Relaxed point defects in InGa3N4 (Cm)

Each is one defect in a periodic cell, named by the atoms that it adds and removes. Nearby atoms may have rearranged, and its site needn't be the most stable one. Unless it was free, the lattice is the bulk crystal's, which may come from another functional.

Pt in place of one Ga atom (Ga26In9N36Pt, charge +3), loosely relaxed in r2SCAN:
72
Lattice="0 -9.7984 0 9.4126 0 5.0259 -8.6812 -4.8992 5.0246" pbc="T T T"
N -1.508 -9.811 1.445
N -1.52 -6.534 1.449
N -1.52 -3.282 1.451
Ga -1.447 -8.16 2.468
Ga 4.7 -6.532 2.531
Ga -1.365 -4.908 2.517
Ga 4.7 -3.281 2.531
Ga -1.44 -1.658 2.476
Ga -4.61 -11.431 2.92
Pt 1.333 -9.813 2.925
Ga -4.613 -8.185 2.919
Ga 1.477 -6.472 2.885
Ga -4.591 -4.911 2.917
Ga 1.48 -3.349 2.892
N -5.615 -13.084 3.486
N 0.4 -11.458 3.49
N -5.611 -9.809 3.484
N 6.43 -9.809 3.467
N 0.399 -8.162 3.468
N -5.615 -6.536 3.484
N 6.452 -6.543 3.477
N 0.413 -4.911 3.479
N 6.452 -3.276 3.479
N -2.859 -11.437 3.732
N 3.127 -9.81 3.657
N -2.859 -8.182 3.728
N 3.187 -6.55 3.724
N -2.845 -4.91 3.724
N 3.192 -3.268 3.728
In -2.652 -9.807 5.027
In -2.63 -6.542 5.001
In 3.398 -4.91 5.03
In -2.632 -3.278 5.003
In 3.397 -8.138 5.05
In 3.394 -1.678 5.052
Ga -5.8 -12.995 5.459
Ga -5.836 -9.806 5.471
Ga 6.203 -9.812 5.466
Ga -5.801 -6.611 5.459
Ga 6.206 -6.533 5.468
Ga 0.195 -4.91 5.495
Ga 6.207 -3.288 5.47
Ga 0.17 -11.439 5.592
Ga 0.17 -8.176 5.588
N -6.778 -14.695 6.037
N -6.806 -11.432 6.015
N -0.778 -9.807 6.031
N -6.805 -8.175 6.02
N 5.265 -8.185 6.022
N -0.768 -6.536 6.021
N 5.263 -4.91 6.028
N -0.769 -3.282 6.016
N 5.259 -1.639 6.022
N -4.157 -13.062 6.481
N 1.874 -11.435 6.498
N -4.173 -9.806 6.493
N 1.873 -8.181 6.494
N -4.156 -6.552 6.478
N 1.872 -4.908 6.485
Ga -3.951 -4.909 7.468
Ga 2.041 -9.807 7.574
Ga 2.035 -6.532 7.554
Ga 2.037 -3.285 7.556
Ga -1.228 -13.066 7.944
Ga -1.226 -6.552 7.946
Ga -1.225 -9.807 7.96
N 0.532 -13.067 8.743
N 0.532 -9.805 8.745
N 0.533 -6.546 8.745
In 0.732 -11.432 10.032
In 0.732 -8.179 10.034
In 0.714 -4.906 9.998

Pt in place of one Ga atom (Ga26In9N36Pt, charge -1), loosely relaxed in r2SCAN:
72
Lattice="0 -9.7984 0 9.4126 0 5.0259 -8.6812 -4.8992 5.0246" pbc="T T T"
In 0.016 -9.793 0.013
In 0.008 -6.5 0.041
In 0.012 -3.264 0.036
N -1.583 -6.56 1.427
N -1.565 -3.251 1.446
N -1.53 -9.798 1.467
Ga -1.442 -4.915 2.447
Ga -1.361 -11.43 2.529
Ga 4.69 -9.797 2.533
Ga -1.375 -8.165 2.527
Ga 4.681 -6.518 2.53
Ga 4.7 -3.254 2.517
Ga -4.585 -11.427 2.935
Ga 1.431 -9.793 2.903
Ga -4.613 -8.151 2.918
Ga 1.435 -6.582 2.874
Ga -4.62 -4.898 2.921
Ga 1.442 -3.24 2.914
N 0.402 -4.917 3.067
N -5.596 -13.05 3.486
N 0.419 -11.405 3.453
N -5.602 -9.792 3.483
N 6.45 -9.811 3.498
N 0.408 -8.177 3.467
N -5.637 -6.521 3.456
N 6.441 -6.539 3.478
N 6.432 -3.295 3.501
N 3.179 -9.786 3.727
N -2.867 -8.155 3.729
N 3.172 -6.511 3.731
N -2.868 -4.898 3.728
N 3.212 -3.245 3.712
N -2.834 -11.443 3.757
In 3.388 -11.421 5.023
In -2.627 -9.784 5.024
In 3.365 -8.153 5.023
In -2.573 -6.521 5.04
In 3.315 -4.864 5.046
In -2.571 -3.29 5.044
Pt 0.424 -4.611 5.084
Ga -5.812 -13.067 5.471
Ga 0.224 -11.429 5.474
Ga -5.839 -9.782 5.483
Ga 6.204 -9.803 5.488
Ga 0.157 -8.177 5.501
Ga -5.826 -6.517 5.462
Ga 6.161 -6.546 5.459
Ga 6.173 -3.269 5.47
N -6.779 -14.685 6.019
N -6.763 -11.445 5.995
N 5.253 -11.428 6.04
N -0.763 -9.84 6.033
N 5.235 -8.179 6.023
N -6.767 -8.133 6
N 5.222 -4.906 6.024
N -0.723 -12.997 6.117
N -0.812 -6.676 6.101
N -4.137 -13.059 6.49
N 1.888 -11.396 6.509
N -4.161 -9.791 6.484
N 1.855 -8.154 6.496
N -4.158 -6.515 6.475
N 1.847 -4.827 6.615
Ga 2.028 -12.999 7.617
Ga 2.038 -9.772 7.57
Ga 1.963 -6.519 7.565
Ga -1.215 -9.804 7.947
Ga -1.222 -6.563 7.949
Ga -1.201 -13.082 7.997
N 0.536 -13.033 8.819
N 0.537 -9.786 8.77
N 0.512 -6.537 8.804

Pt in place of one Ga atom (Ga26In9N36Pt, charge -3), loosely relaxed in r2SCAN:
72
Lattice="0 -9.7984 0 9.4126 0 5.0259 -8.6812 -4.8992 5.0246" pbc="T T T"
In 0.013 -6.504 0.086
In 0.012 -3.272 0.086
N 1.911 -6.547 1.021
N 1.911 -3.239 1.022
N -1.621 -6.565 1.423
N -1.622 -3.217 1.424
N -1.539 -9.79 1.461
Ga -1.498 -4.891 2.432
Ga -1.376 -11.425 2.53
Ga 4.681 -9.79 2.536
Ga -1.374 -8.155 2.529
Ga -4.612 -11.422 2.944
Ga 1.408 -9.795 2.913
Ga -4.609 -8.162 2.943
Ga -4.693 -4.894 2.902
N 0.3 -4.898 2.947
Ga 1.409 -6.484 3.02
Ga 1.405 -3.306 3.022
N -5.618 -13.029 3.513
N 0.395 -11.41 3.473
N -5.621 -9.792 3.501
N 6.44 -9.793 3.51
N 0.397 -8.18 3.473
N -5.617 -6.557 3.511
N 6.436 -6.504 3.507
N 6.435 -3.279 3.501
N -2.862 -11.42 3.738
N 3.163 -9.79 3.731
N -2.858 -8.157 3.737
N 3.258 -6.558 3.682
N -2.93 -4.89 3.696
N 3.254 -3.222 3.684
In 3.347 -11.433 5.023
In -2.592 -9.788 5.029
In 3.348 -8.144 5.021
In -2.582 -6.484 5.013
Pt 0.651 -4.895 5.045
In 3.277 -4.891 4.994
In -2.585 -3.293 5.012
Ga -5.834 -13.054 5.497
Ga 0.162 -11.462 5.507
Ga -5.857 -9.791 5.515
Ga 6.186 -9.792 5.492
Ga 0.164 -8.126 5.506
Ga -5.833 -6.532 5.496
Ga 6.133 -6.53 5.462
Ga 6.132 -3.254 5.46
N -6.801 -14.692 6.022
N 5.215 -11.409 6.042
N -0.739 -9.793 6.046
N 5.216 -8.176 6.041
N 5.199 -4.893 6.016
N -0.864 -12.912 6.114
N -0.853 -6.664 6.109
N -4.15 -13.08 6.47
N 1.858 -11.41 6.519
N -4.146 -9.789 6.467
N 1.859 -8.167 6.518
N -4.149 -6.501 6.47
N 1.993 -4.887 6.729
Ga -3.957 -11.436 7.523
Ga -3.961 -8.143 7.524
Ga 2.001 -13.038 7.605
Ga 2.018 -9.789 7.582
Ga 2.003 -6.538 7.603
Ga -1.222 -13.038 7.953
Ga -1.209 -9.792 7.955
Ga -1.219 -6.544 7.95
N 0.509 -13.014 8.82
N 0.533 -9.788 8.804
N 0.511 -6.562 8.818
In 0.731 -14.687 10.042

Pt in place of one Ga atom (Ga26In9N36Pt, charge -2, atomic moments summing to 0.8 μB), loosely relaxed in r2SCAN:
72
Lattice="0 -9.7984 0 9.4126 0 5.0259 -8.6812 -4.8992 5.0246" pbc="T T T"
In 0.009 -6.502 0.045
In 0.016 -3.267 0.055
N -1.595 -6.562 1.414
N -1.587 -3.234 1.43
N -1.528 -9.792 1.456
Ga -1.449 -4.905 2.434
Ga -1.362 -11.425 2.52
Ga 4.694 -9.793 2.53
Ga -1.366 -8.157 2.518
Ga 4.691 -6.519 2.517
Ga -4.587 -11.421 2.932
Ga 1.426 -9.792 2.901
Ga -4.599 -8.154 2.923
Ga 1.428 -6.548 2.883
Ga -4.635 -4.896 2.906
N 0.374 -4.927 2.989
Ga 1.426 -3.27 2.96
N -5.584 -13.039 3.494
N 0.412 -11.403 3.451
N -5.603 -9.788 3.48
N 6.453 -9.801 3.497
N 0.413 -8.171 3.462
N -5.609 -6.537 3.481
N 6.437 -6.523 3.48
N 6.44 -3.285 3.492
N -2.838 -11.429 3.743
N 3.178 -9.786 3.723
N -2.851 -8.155 3.728
N 3.188 -6.521 3.708
N -2.879 -4.894 3.708
N 3.234 -3.236 3.694
In -8.666 -14.687 5.019
In 3.374 -11.428 5.018
In -2.604 -9.784 5.024
In 3.361 -8.146 5.016
In -2.566 -6.503 5.026
In 3.273 -4.866 5.031
In -2.571 -3.288 5.026
Pt 0.522 -4.694 5.062
Ga -5.811 -13.065 5.472
Ga 0.203 -11.456 5.48
Ga -5.842 -9.781 5.484
Ga 6.203 -9.796 5.481
Ga 0.166 -8.152 5.498
Ga -5.821 -6.522 5.474
Ga 6.152 -6.534 5.452
Ga 6.158 -3.265 5.459
N -6.758 -11.448 5.986
N 5.242 -11.417 6.033
N -0.744 -9.821 6.034
N 5.231 -8.175 6.022
N -6.763 -8.134 6.017
N -6.782 -4.888 6.014
N 5.21 -4.901 6.011
N -0.781 -12.974 6.101
N -0.814 -6.658 6.097
N -4.139 -13.062 6.483
N 1.88 -11.403 6.51
N -4.152 -9.789 6.471
N 1.863 -8.153 6.5
N -4.146 -6.508 6.47
N 1.937 -4.856 6.69
Ga -3.968 -8.148 7.53
Ga 2.035 -13.014 7.615
Ga 2.034 -9.776 7.566
Ga 2.001 -6.526 7.588
Ga -1.208 -9.798 7.945
Ga -1.211 -6.553 7.943
Ga -1.206 -13.062 7.964
N 0.529 -13.024 8.808
N 0.542 -9.783 8.776
N 0.52 -6.549 8.806

Pt in place of one Ga atom (Ga26In9N36Pt, atomic moments summing to 0.8 μB), relaxed in r2SCAN:
72
Lattice="0 -9.7984 0 9.4126 0 5.0259 -8.6812 -4.8992 5.0246" pbc="T T T"
In 0.009 -9.788 0.01
In -0.012 -6.501 0.037
In -0.014 -3.273 0.032
N -1.588 -6.547 1.438
N -1.583 -3.238 1.441
N -1.531 -9.792 1.467
Ga -1.455 -4.894 2.446
Ga -1.372 -11.423 2.529
Ga 4.684 -9.791 2.536
Ga -1.373 -8.16 2.525
Ga 4.664 -6.514 2.537
Ga 4.664 -3.266 2.535
Ga -4.597 -11.424 2.927
Ga 1.429 -9.797 2.905
Ga -4.6 -8.163 2.923
Ga 1.414 -6.551 2.878
Ga -4.626 -4.892 2.928
Ga 1.414 -3.246 2.878
N 0.336 -4.904 3.198
N -5.604 -13.045 3.494
N 0.411 -11.424 3.467
N -5.61 -9.793 3.484
N 6.455 -9.794 3.483
N 0.409 -8.17 3.464
N -5.604 -6.538 3.49
N 6.432 -6.522 3.474
N 6.433 -3.264 3.473
N -2.849 -11.429 3.746
N 3.175 -9.791 3.727
N -2.852 -8.155 3.74
N 3.149 -6.508 3.738
N -2.875 -4.89 3.733
N 3.152 -3.272 3.735
In 3.373 -11.425 5.022
In -2.65 -9.789 5.029
In 3.371 -8.155 5.021
In -2.615 -6.515 5.028
In -2.609 -3.27 5.032
In 3.302 -4.888 5.075
Pt 0.333 -4.866 5.288
Ga -5.83 -13.064 5.483
Ga 0.203 -11.397 5.478
Ga -5.853 -9.793 5.479
Ga 6.204 -9.795 5.485
Ga 0.199 -8.185 5.474
Ga -5.833 -6.523 5.481
Ga 6.159 -6.537 5.462
Ga 6.163 -3.251 5.462
N -6.789 -11.439 6.003
N 5.24 -11.417 6.029
N -0.776 -9.793 6.031
N 5.238 -8.172 6.026
N -6.792 -8.149 6.002
N -0.75 -6.592 6.049
N -6.788 -4.894 6.022
N 5.213 -4.893 6.022
N -0.743 -12.991 6.068
N -4.153 -13.054 6.497
N 1.866 -11.411 6.505
N -4.18 -9.789 6.49
N 1.863 -8.158 6.504
N -4.157 -6.525 6.494
N 1.86 -4.876 6.701
Ga 2.021 -12.999 7.636
Ga 2.033 -9.785 7.571
Ga 2.019 -6.563 7.628
Ga -1.225 -9.793 7.949
Ga -1.212 -13.057 7.977
Ga -1.211 -6.528 7.963
N 0.515 -13.032 8.811
N 0.526 -9.789 8.764
N 0.515 -6.541 8.803

Pt in place of one Ga atom (Ga26In9N36Pt, charge +2, atomic moments summing to 0.8 μB), relaxed in r2SCAN:
72
Lattice="0 -9.7984 0 9.4126 0 5.0259 -8.6812 -4.8992 5.0246" pbc="T T T"
N 1.87 -6.539 0.999
N 1.872 -3.261 1
N -1.501 -9.797 1.445
N -1.526 -6.531 1.458
N -1.526 -3.264 1.459
Ga -1.429 -11.433 2.498
Ga -1.433 -8.158 2.498
Ga 4.69 -6.53 2.532
Ga -1.369 -4.897 2.517
Ga 4.691 -3.269 2.531
Ga -4.619 -11.421 2.914
Pt 1.368 -9.796 2.895
Ga -4.621 -8.181 2.913
Ga 1.445 -6.5 2.902
Ga -4.6 -4.903 2.908
Ga 1.448 -3.3 2.905
N -5.615 -13.068 3.467
N 0.352 -11.444 3.529
N -5.626 -9.802 3.487
N 6.436 -9.801 3.469
N 0.341 -8.144 3.529
N -5.614 -6.536 3.464
N 6.446 -6.539 3.485
N 0.405 -4.899 3.481
N 6.446 -3.264 3.486
N 3.176 -9.799 3.624
N -2.874 -11.419 3.728
N -2.876 -8.177 3.727
N 3.176 -6.547 3.725
N -2.853 -4.899 3.721
N 3.179 -3.252 3.727
In -2.664 -9.797 5.032
In 3.385 -8.15 5.036
In -2.622 -6.536 4.994
In 3.387 -4.9 5.017
In -2.625 -3.261 4.995
In 3.384 -1.648 5.035
Ga -5.795 -13.001 5.448
Ga -5.792 -6.599 5.445
Ga -5.854 -9.8 5.484
Ga 6.211 -9.801 5.464
Ga 6.202 -6.531 5.475
Ga 0.187 -4.899 5.496
Ga 6.202 -3.275 5.475
Ga 0.155 -11.423 5.572
Ga 0.154 -8.171 5.571
N 5.254 -11.423 6.017
N 5.257 -8.182 6.018
N -0.772 -6.523 6.034
N -6.71 -4.902 5.978
N 5.256 -4.902 6.019
N -0.772 -3.273 6.028
N -0.797 -9.798 6.05
N -4.146 -13.047 6.469
N 1.865 -11.421 6.489
N -4.184 -9.799 6.501
N 1.863 -8.176 6.489
N -4.144 -6.553 6.467
N 1.867 -4.898 6.483
Ga 2.032 -13.069 7.549
Ga 2.031 -6.527 7.548
Ga -3.941 -4.902 7.457
Ga 2.027 -9.799 7.573
Ga -1.227 -13.063 7.949
Ga -1.236 -9.8 7.969
Ga -1.226 -6.539 7.951
N 0.534 -13.063 8.747
N 0.535 -6.532 8.749
N 0.524 -9.798 8.756
In 0.728 -11.43 10.04
In 0.729 -8.165 10.041
In 0.752 -4.896 10.019

Pd in place of one Ga atom (Ga26In9N36Pd, charge -1), loosely relaxed in r2SCAN:
72
Lattice="0 -9.7984 0 9.4126 0 5.0259 -8.6812 -4.8992 5.0246" pbc="T T T"
In -0.014 -6.515 0.035
In -0.014 -3.282 0.036
N -1.588 -6.552 1.436
N -1.588 -3.242 1.438
N -1.529 -9.796 1.457
Ga -1.37 -11.426 2.524
Ga 4.692 -9.798 2.53
Ga -1.369 -8.166 2.524
Ga 4.668 -6.525 2.53
Ga -1.438 -4.898 2.458
Ga 4.668 -3.272 2.532
Ga -4.593 -11.428 2.924
Ga 1.426 -9.801 2.899
Ga -4.591 -8.172 2.925
Ga 1.395 -6.534 2.889
Ga -4.624 -4.903 2.928
Ga 1.393 -3.272 2.892
N 0.334 -4.904 3.187
N -5.595 -13.047 3.497
N 0.412 -11.424 3.46
N -5.609 -9.8 3.482
N 6.462 -9.8 3.474
N 0.412 -8.178 3.461
N -5.592 -6.556 3.498
N 6.427 -6.528 3.479
N 6.428 -3.276 3.48
N -2.85 -11.428 3.737
N 3.177 -9.797 3.72
N -2.848 -8.163 3.738
N 3.153 -6.517 3.726
N -2.873 -4.896 3.729
N 3.152 -3.277 3.727
In -2.632 -9.796 5.031
In 3.367 -8.161 5.016
In -2.583 -6.516 5.031
In -2.586 -3.275 5.029
In 3.366 -1.634 5.016
In 3.297 -4.897 5.069
Pd 0.503 -4.904 5.298
Ga -5.827 -13.069 5.483
Ga 0.186 -11.418 5.484
Ga -5.852 -9.801 5.478
Ga 6.206 -9.8 5.469
Ga 0.188 -8.182 5.486
Ga -5.827 -6.535 5.483
Ga 6.162 -6.543 5.461
Ga 6.161 -3.26 5.461
N -0.763 -12.96 6.048
N -6.789 -11.446 6.001
N 5.236 -11.42 6.022
N -0.767 -9.8 6.034
N -6.79 -8.157 6.005
N 5.236 -8.18 6.022
N -6.79 -4.902 6.013
N 5.211 -4.901 6.021
N -0.761 -6.641 6.052
N -4.153 -13.063 6.49
N 1.87 -11.42 6.504
N -4.176 -9.796 6.484
N 1.872 -8.174 6.505
N -4.153 -6.533 6.489
N 1.923 -4.898 6.74
Ga 2.03 -13.011 7.63
Ga 2.033 -9.797 7.569
Ga 2.031 -6.582 7.632
Ga -1.204 -13.056 7.926
Ga -1.227 -9.801 7.943
Ga -1.204 -6.545 7.93
N 0.516 -13.036 8.798
N 0.527 -9.797 8.765
N 0.517 -6.557 8.8
In 0.738 -4.896 10.043

Pd in place of one Ga atom (Ga26In9N36Pd, charge +1, atomic moments summing to 1.7 μB), loosely relaxed in r2SCAN:
72
Lattice="0 -9.7984 0 9.4126 0 5.0259 -8.6812 -4.8992 5.0246" pbc="T T T"
In -0.005 -6.518 0.011
In -0.006 -3.276 0.01
N -1.52 -9.796 1.461
N -1.548 -6.538 1.455
N -1.546 -3.257 1.455
Ga -1.361 -11.424 2.525
Ga 4.682 -9.795 2.53
Ga -1.357 -8.167 2.525
Ga 4.67 -6.524 2.529
Ga -1.415 -4.898 2.482
Ga 4.672 -3.272 2.53
Ga -4.599 -11.43 2.915
Ga 1.437 -9.8 2.902
Ga -4.595 -8.175 2.914
Ga 1.43 -6.564 2.89
Ga -4.615 -4.9 2.924
Ga 1.433 -3.233 2.889
N 0.388 -4.896 3.336
N -5.615 -13.063 3.475
N 0.416 -11.425 3.466
N -5.608 -9.8 3.48
N 6.453 -9.801 3.475
N 0.419 -8.174 3.47
N -5.609 -6.542 3.479
N 6.438 -6.529 3.475
N 6.439 -3.276 3.479
N -2.849 -11.43 3.731
N 3.181 -9.797 3.723
N -2.846 -8.165 3.729
N 3.163 -6.527 3.733
N -2.861 -4.898 3.736
N 3.165 -3.269 3.734
In -8.67 -14.692 5.026
In -2.649 -13.059 5.017
In -2.655 -9.798 5.023
In 3.394 -8.169 5.018
In -2.647 -6.535 5.018
In 3.365 -4.897 5.024
In 3.392 -1.627 5.019
Pd 0.232 -4.906 5.43
Ga -5.846 -13.069 5.477
Ga 0.208 -11.39 5.46
Ga -5.85 -9.801 5.478
Ga 6.214 -9.801 5.485
Ga 0.209 -8.213 5.466
Ga -5.844 -6.53 5.481
Ga 6.191 -6.541 5.473
Ga 6.19 -3.26 5.477
N -0.77 -12.984 6.041
N -6.798 -11.438 6.012
N 5.258 -11.428 6.025
N -0.78 -9.802 6.027
N -6.798 -8.163 6.01
N 5.26 -8.172 6.024
N -0.769 -6.62 6.05
N -6.792 -4.901 6.018
N 5.234 -4.902 6.026
N -4.166 -13.06 6.491
N 1.867 -11.419 6.485
N -4.177 -9.797 6.49
N 1.87 -8.174 6.489
N -4.163 -6.534 6.493
N 1.86 -4.9 6.594
Ga 2.021 -13.006 7.599
Ga 2.037 -9.8 7.565
Ga 2.027 -6.589 7.604
Ga -1.221 -9.801 7.946
Ga -1.224 -13.062 7.975
Ga -1.223 -6.541 7.983
N 0.521 -13.051 8.775
N 0.53 -9.797 8.752
N 0.525 -6.54 8.777

Pd in place of one Ga atom (Ga26In9N36Pd, charge +3), loosely relaxed in r2SCAN:
72
Lattice="0 -9.7984 0 9.4126 0 5.0259 -8.6812 -4.8992 5.0246" pbc="T T T"
In -0.003 -6.515 0.014
In -0.001 -3.265 0.017
N 1.886 -6.52 1.011
N 1.89 -3.252 1.013
N -1.518 -9.789 1.478
N -1.522 -6.522 1.477
N -1.522 -3.26 1.479
Ga -1.352 -11.432 2.532
Pd 4.676 -9.762 2.526
Ga -1.359 -8.146 2.536
Ga -1.349 -4.892 2.538
Ga 4.689 -6.461 2.586
Ga 4.695 -3.311 2.6
Ga -4.614 -11.418 2.93
Ga 1.35 -9.793 2.874
Ga -4.615 -8.167 2.931
Ga 1.423 -6.521 2.924
Ga -4.608 -4.893 2.915
Ga 1.426 -3.268 2.927
N -5.616 -13.058 3.476
N 0.425 -11.425 3.483
N -5.617 -9.792 3.486
N 0.426 -8.162 3.482
N -5.613 -6.523 3.484
N 6.449 -6.524 3.487
N 0.419 -4.894 3.485
N 6.456 -3.274 3.491
N 6.494 -0.016 3.477
N -2.857 -11.413 3.735
N 3.17 -9.789 3.72
N -2.862 -8.159 3.74
N 3.178 -6.525 3.737
N -2.862 -4.891 3.742
N 3.18 -3.251 3.743
In -2.632 -9.787 5.029
In -2.615 -6.526 4.999
In 3.378 -4.889 5.048
In -2.613 -3.246 4.988
In 3.388 -8.113 5.066
In 3.388 -1.66 5.066
Ga -5.92 -13.048 5.437
Ga -5.915 -6.52 5.448
Ga 0.177 -11.415 5.482
Ga -5.858 -9.789 5.475
Ga 6.2 -9.795 5.55
Ga 0.18 -8.175 5.48
Ga 6.213 -6.521 5.498
Ga 0.181 -4.898 5.484
Ga 6.215 -3.269 5.498
N -6.813 -14.685 6.017
N -0.772 -13.057 6.019
N 5.259 -11.428 6.032
N -0.768 -9.795 6.034
N 5.26 -8.158 6.034
N -0.768 -6.538 6.019
N 5.258 -4.894 6.031
N -4.186 -13.011 6.477
N 1.855 -11.416 6.492
N -4.173 -9.778 6.486
N 1.855 -8.166 6.493
N -4.172 -6.535 6.519
N 1.852 -4.893 6.499
Ga 2.027 -13.062 7.552
Ga 2.032 -9.79 7.572
Ga 2.028 -6.522 7.555
Ga -1.193 -13 7.918
Ga -1.202 -9.8 7.948
Ga -1.19 -6.598 7.918
N 0.526 -13.044 8.757
N 0.539 -9.787 8.767
N 0.529 -6.533 8.76
In 0.714 -14.688 10.036

Pd in place of one Ga atom (Ga26In9N36Pd, charge -3), loosely relaxed in r2SCAN:
72
Lattice="0 -9.7984 0 9.4126 0 5.0259 -8.6812 -4.8992 5.0246" pbc="T T T"
In 0.005 -6.504 0.075
In 0.004 -3.271 0.074
N -1.614 -6.559 1.43
N -1.614 -3.22 1.43
N -1.54 -9.789 1.461
Ga -1.462 -4.89 2.449
Ga -1.376 -11.424 2.53
Ga 4.681 -9.789 2.539
Ga -1.374 -8.155 2.53
Ga 4.706 -3.248 2.513
Ga -4.606 -11.419 2.943
Ga 1.41 -9.796 2.913
Ga -4.604 -8.164 2.943
Ga -4.696 -4.893 2.891
Ga 1.407 -6.496 2.974
N 0.345 -4.898 2.963
Ga 1.403 -3.297 2.974
N -5.604 -13.023 3.518
N 0.397 -11.416 3.47
N -5.618 -9.792 3.498
N 6.44 -9.793 3.508
N 0.398 -8.178 3.471
N -5.604 -6.563 3.517
N 6.431 -6.504 3.508
N 6.43 -3.279 3.503
N -2.858 -11.417 3.74
N 3.163 -9.789 3.734
N -2.856 -8.159 3.74
N 3.228 -6.548 3.688
N -2.923 -4.889 3.69
N 3.222 -3.232 3.69
In 3.346 -11.435 5.023
In -2.593 -9.787 5.036
In 3.348 -8.141 5.022
In -2.589 -6.483 5.015
In 3.238 -4.89 5.008
In -2.591 -3.294 5.014
Pd 0.613 -4.9 5.099
Ga -5.829 -13.057 5.493
Ga 0.163 -11.468 5.509
Ga -5.859 -9.792 5.505
Ga 6.185 -9.791 5.489
Ga 0.164 -8.121 5.508
Ga -5.828 -6.529 5.492
Ga 6.135 -6.521 5.466
Ga 6.134 -3.261 5.465
N -6.801 -14.692 6.021
N -6.772 -11.45 6.027
N 5.216 -11.411 6.039
N -0.734 -9.794 6.042
N 5.219 -8.172 6.038
N -6.772 -8.134 6.027
N 5.19 -4.893 6.004
N -0.861 -12.92 6.108
N -0.855 -6.663 6.104
N -4.153 -13.076 6.479
N 1.86 -11.411 6.521
N -4.153 -9.789 6.471
N 1.861 -8.164 6.52
N -4.152 -6.505 6.481
N 2.056 -4.886 6.759
Ga -3.97 -11.432 7.535
Ga 2.009 -13.036 7.612
Ga 2.019 -9.788 7.581
Ga 2.011 -6.537 7.609
Ga -1.224 -13.038 7.945
Ga -1.222 -6.544 7.943
Ga -1.215 -9.792 7.95
N 0.507 -13.018 8.816
N 0.529 -9.788 8.797
N 0.509 -6.557 8.813
In 0.73 -14.687 10.043

Pd in place of one Ga atom (Ga26In9N36Pd, charge -2, atomic moments summing to 0.8 μB), loosely relaxed in r2SCAN:
72
Lattice="0 -9.7984 0 9.4126 0 5.0259 -8.6812 -4.8992 5.0246" pbc="T T T"
In -0.009 -6.508 0.047
In -0.009 -3.272 0.049
N -1.596 -6.55 1.436
N -1.597 -3.227 1.437
N -1.535 -9.788 1.462
Ga -1.374 -11.421 2.53
Ga 4.683 -9.79 2.539
Ga -1.372 -8.155 2.53
Ga 4.676 -6.522 2.527
Ga -1.436 -4.889 2.458
Ga 4.676 -3.257 2.528
Ga -4.6 -11.419 2.934
Ga 1.414 -9.793 2.909
Ga -4.599 -8.163 2.935
Ga 1.399 -6.515 2.907
Ga -4.648 -4.894 2.917
Ga 1.398 -3.271 2.908
N 0.36 -4.894 3.08
N -5.594 -13.033 3.508
N 0.404 -11.418 3.468
N -5.618 -9.792 3.484
N 6.446 -9.794 3.497
N 0.405 -8.168 3.468
N -5.593 -6.552 3.508
N 6.42 -6.514 3.495
N 6.419 -3.275 3.495
N -2.856 -11.417 3.741
N 3.166 -9.789 3.731
N -2.853 -8.157 3.741
N 3.172 -6.523 3.713
N -2.886 -4.888 3.714
N 3.172 -3.254 3.714
In 3.352 -11.43 5.023
In -2.619 -9.787 5.037
In 3.354 -8.146 5.023
In -2.588 -6.498 5.031
In 3.268 -4.888 5.05
In -2.593 -3.275 5.03
Pd 0.543 -4.894 5.221
Ga -5.829 -13.062 5.485
Ga 0.167 -11.444 5.5
Ga -5.857 -9.792 5.484
Ga 6.195 -9.791 5.483
Ga 0.167 -8.145 5.501
Ga -5.829 -6.523 5.485
Ga 6.15 -6.527 5.468
Ga 6.149 -3.257 5.468
N -6.782 -11.445 6.001
N 5.225 -11.412 6.031
N -0.758 -9.795 6.041
N 5.226 -8.17 6.031
N -6.782 -8.139 6.003
N -6.799 -4.893 6.019
N 5.205 -4.893 6.018
N -0.816 -12.948 6.081
N -0.812 -6.639 6.084
N -4.16 -13.063 6.493
N 1.86 -11.417 6.514
N -4.173 -9.789 6.481
N 1.86 -8.162 6.513
N -4.16 -6.517 6.491
N 1.999 -4.891 6.749
Ga 2.024 -13.025 7.623
Ga 2.019 -9.79 7.57
Ga 2.024 -6.555 7.624
Ga -1.222 -13.047 7.938
Ga -1.221 -6.542 7.94
Ga -1.229 -9.794 7.95
N 0.51 -13.026 8.802
N 0.523 -9.789 8.777
N 0.51 -6.552 8.803
In 0.731 -14.687 10.042
